Relaxed structures from a DFT study of the aqueous equilibrium [Zn(H2O)6]²⁺ ⇌ [Zn(OH)(H2O)5]⁺ + H⁺

They can include metastable forms and fragments. Learned potentials proposed many of the starting structures.

A dissolved species (12 H, 6 O and 1 Zn atoms, charge +2, singlet), relaxed in B3LYP-D4 in a continuum of water:
19
pbc="F F F"
Zn 0.091 0.06 0.001
O -0.408 1.113 -1.774
O -0.486 -1.75 -0.956
O 2.069 -0.151 -0.733
O -1.879 0.338 0.752
O 0.661 -0.99 1.757
O 0.681 1.86 0.955
H 0.217 -2.416 -1.039
H 2.565 -0.898 -0.36
H -0.733 2.019 -1.64
H 0.165 -1.806 1.932
H 1.393 2.345 0.506
H -2.58 0.321 0.08
H -1.075 0.678 -2.33
H 0.602 -0.47 2.576
H -0.033 2.507 1.084
H 2.14 -0.246 -1.697
H -2.154 -0.302 1.429
H -1.235 -2.211 -0.544

A dissolved species (10 H, 5 O and 1 Zn atoms, charge +2, singlet), relaxed in B3LYP-D4 in a continuum of water:
16
pbc="F F F"
Zn -0.08 0.072 0.03
O -1.304 -0.473 -1.582
O 1.032 0.649 1.713
O -0.92 1.936 -0.01
O -0.873 -1.467 1.115
O 1.618 -0.122 -1.103
H -1.191 0.06 -2.386
H -1.166 -2.253 0.625
H 1.562 1.456 1.599
H -0.909 2.435 0.823
H 2.43 -0.38 -0.636
H 1.65 -0.02 2.053
H -1.826 2.001 -0.355
H 1.555 -0.7 -1.882
H -1.227 -1.398 -1.87
H -0.352 -1.795 1.868

A dissolved species (12 H, 6 O and 1 Zn atoms, charge +2, singlet), relaxed in B3LYP-D4 in a continuum of water:
19
pbc="F F F"
Zn -0.055 0.064 -0.101
O -0.289 0.68 1.92
O 0.178 -0.478 -2.138
O -0.444 -1.963 0.418
O -2.128 0.335 -0.456
O 0.264 2.086 -0.654
O 2.035 -0.225 0.177
H 2.275 -0.911 0.821
H -0.598 -0.899 -2.542
H -1.15 0.47 2.317
H 0.632 2.653 0.044
H -0.239 -2.201 1.337
H -2.713 -0.252 0.049
H 0.845 2.211 -1.422
H 0.015 -2.622 -0.128
H 2.533 0.565 0.443
H 0.374 0.326 2.535
H 0.923 -1.073 -2.324
H -2.459 1.234 -0.296

A dissolved species with 12 outer waters (36 H, 18 O and 1 Zn atoms, charge +2, singlet), relaxed in B3LYP-D4 in a continuum of water:
55
pbc="F F F"
Zn -0.222 0.198 -0.717
O -0.613 0.928 1.215
O 0.15 -0.353 -2.761
O -0.707 -1.807 -0.204
O -2.287 0.531 -1.262
O 0.237 2.259 -1.213
O 1.881 -0.154 -0.312
H 2.03 -0.577 0.575
H -0.652 -0.769 -3.167
H -1.197 0.393 1.801
H 1.044 2.529 -0.711
H -0.439 -2.077 0.709
H -2.879 0.022 -0.662
H 0.466 2.348 -2.172
H -0.348 -2.506 -0.814
H 2.328 0.72 -0.247
H 0.175 1.176 1.762
H 0.899 -0.988 -2.834
H -2.505 1.491 -1.155
O -2.265 -0.67 2.738
H -2.878 -0.953 2.018
H -2.814 -0.36 3.473
O 2.372 -1.898 -2.356
H 3.218 -1.866 -2.827
H 2.442 -1.281 -1.589
O -3.368 -1.4 0.362
H -2.513 -1.805 0.086
H -4.064 -2.03 0.121
O 0.375 -3.699 -1.785
H 1.163 -3.191 -2.086
H -0.133 -3.879 -2.591
O -2.333 3.218 -0.904
H -1.359 3.099 -0.993
H -2.593 3.771 -1.657
O 2.21 -1.137 2.187
H 1.393 -1.661 2.38
H 2.963 -1.694 2.434
O -0.182 -2.377 2.42
H -0.944 -1.836 2.739
H -0.323 -3.276 2.752
O 0.811 2.078 -3.865
H 0.563 1.142 -3.683
H 0.121 2.415 -4.457
O 1.602 2.629 5.131
H 0.947 2.239 5.731
H 2.446 2.537 5.601
O -2.341 -1.007 -3.581
H -2.545 -0.435 -2.808
H -2.68 -1.883 -3.34
O 1.644 1.52 2.615
H 1.636 1.877 3.535
H 1.974 0.594 2.661
O 2.512 2.484 0.256
H 2.306 2.292 1.206
H 3.275 3.079 0.242

A dissolved species with 12 outer waters (36 H, 18 O and 1 Zn atoms, charge +2, singlet), relaxed in B3LYP-D4 in a continuum of water:
55
pbc="F F F"
Zn -0.246 -0.304 -0.815
O -0.722 -0.217 1.254
O 0.304 -0.427 -2.925
O -0.342 -2.463 -0.837
O -2.319 -0.349 -1.345
O -0.219 1.831 -0.91
O 1.85 -0.477 -0.422
H 2.1 -0.826 0.469
H -0.493 -0.668 -3.464
H -1.603 0.183 1.464
H 0.342 2.217 -0.176
H -0.248 -2.81 0.08
H -2.819 -0.937 -0.719
H 0.231 2.115 -1.738
H 0.429 -2.802 -1.332
H 2.388 0.336 -0.588
H -0.053 0.247 1.827
H 0.94 -1.171 -3.01
H -2.707 0.548 -1.216
O 3.162 1.82 -1.085
H 4.104 1.819 -1.311
H 2.674 1.999 -1.924
O 1.239 0.831 2.772
H 1.798 0.028 2.697
H 1.058 0.974 3.731
O -3.7 -1.695 0.554
H -3.648 -0.895 1.123
H -3.14 -2.352 0.996
O -2.899 2.236 -0.633
H -3.329 2.971 -1.094
H -1.925 2.345 -0.756
O -2.117 -0.946 -4.019
H -2.299 -1.877 -4.22
H -2.403 -0.821 -3.084
O 1.47 2.819 0.906
H 2.233 2.584 0.338
H 1.469 2.142 1.625
O 2.36 -1.573 2.029
H 1.594 -2.19 2.097
H 3.157 -2.095 2.206
O 2.078 -2.454 -2.331
H 2.899 -2.827 -2.684
H 2.332 -1.813 -1.63
O -3.207 0.8 1.674
H -3.24 1.457 0.939
H -3.435 1.279 2.485
O -0.099 -2.795 1.87
H -0.507 -1.897 1.85
H -0.61 -3.322 2.503
O 1.367 2.067 -3.143
H 1.044 1.151 -3.319
H 1.32 2.55 -3.981
O 0.627 1.335 5.401
H 1.341 1.771 5.893
H 0.418 0.546 5.926

A dissolved species with 12 outer waters (36 H, 18 O and 1 Zn atoms, charge +2, singlet), relaxed in B3LYP-D4 in a continuum of water:
55
pbc="F F F"
Zn 0.266 0.639 -0.744
O -0.179 1.39 1.194
O 0.747 0.188 -2.762
O 0.59 -1.361 -0.06
O -1.795 0.106 -1.124
O -0.146 2.683 -1.443
O 2.328 1.057 -0.493
H 2.74 0.46 0.169
H 0.03 -0.335 -3.181
H -1.153 1.48 1.387
H 0.129 3.343 -0.76
H 0.032 -1.647 0.71
H -2.218 -0.372 -0.364
H 0.324 2.914 -2.259
H 0.495 -2.056 -0.758
H 2.626 1.975 -0.266
H 0.228 0.891 1.946
H 1.537 -0.41 -2.788
H -2.334 0.924 -1.236
O 1.031 -0.083 3.135
H 1.851 -0.383 2.676
H 1.306 0.287 3.987
O 0.4 -3.119 -2.123
H -0.33 -2.701 -2.638
H 0.165 -4.053 -2.013
O 2.708 -1.716 -2.767
H 2.019 -2.377 -2.533
H 3.262 -1.643 -1.975
O -1.418 -1.469 -3.307
H -2.116 -1.54 -3.975
H -1.787 -0.944 -2.557
O -2.963 -0.996 1.052
H -3.677 -1.647 0.991
H -2.225 -1.424 1.559
O 3.156 3.559 0.17
H 2.276 3.909 0.44
H 3.411 4.081 -0.606
O -0.752 -1.967 2.213
H -0.651 -2.873 2.592
H -0.193 -1.364 2.751
O 2.901 -0.939 1.326
H 3.613 -1.593 1.38
H 2.178 -1.347 0.794
O 0.546 3.996 0.827
H 0.285 3.116 1.193
H 0.022 4.663 1.295
O -0.462 -4.487 3.263
H -1.26 -4.808 3.713
H -0.269 -5.166 2.597
O -2.832 1.732 1.557
H -3.007 2.125 0.677
H -3.072 0.785 1.454
O -2.89 2.609 -1.143
H -3.492 3.022 -1.78
H -1.981 2.884 -1.393
